Relaxed point defects in Sc2GaSi2 (P4/mbm)

Each is one defect in a periodic cell, named by the atoms that it adds and removes. Nearby atoms may have rearranged, and its site needn't be the most stable one. Unless it was free, the lattice is the bulk crystal's, which may come from another functional.

One interstitial H atom (Ga4HSc8Si8), relaxed in r2SCAN with the lattice free:
21
Lattice="-13.0053 -0.1799 -0.0052 19.4155 -6.484 0.0002 -19.5063 -0.2653 3.9718" pbc="T T T"
Sc 8.404 -5.488 0.003
Sc 11.672 -4.24 0.014
Sc -5.29 -2.266 0.01
Sc -2.075 -1.089 0.011
H -3.223 -3.186 0.251
Ga -9.812 -3.435 1.78
Ga -0.124 -6.68 1.969
Ga 6.384 -6.587 1.982
Si -2.596 -5.856 1.984
Si 3.91 -5.736 1.987
Si -5.786 -4.253 1.99
Si 0.747 -4.164 1.979
Si -13.818 -2.616 2.008
Si -7.363 -2.536 1.968
Si -17.06 -1.003 1.996
Si -10.551 -0.954 1.979
Ga -3.3 -3.326 2.195
Sc -4.585 -5.653 3.96
Sc -14.268 -4.668 3.953
Sc -18.374 -2.393 3.953
Sc -28.056 -1.403 3.954
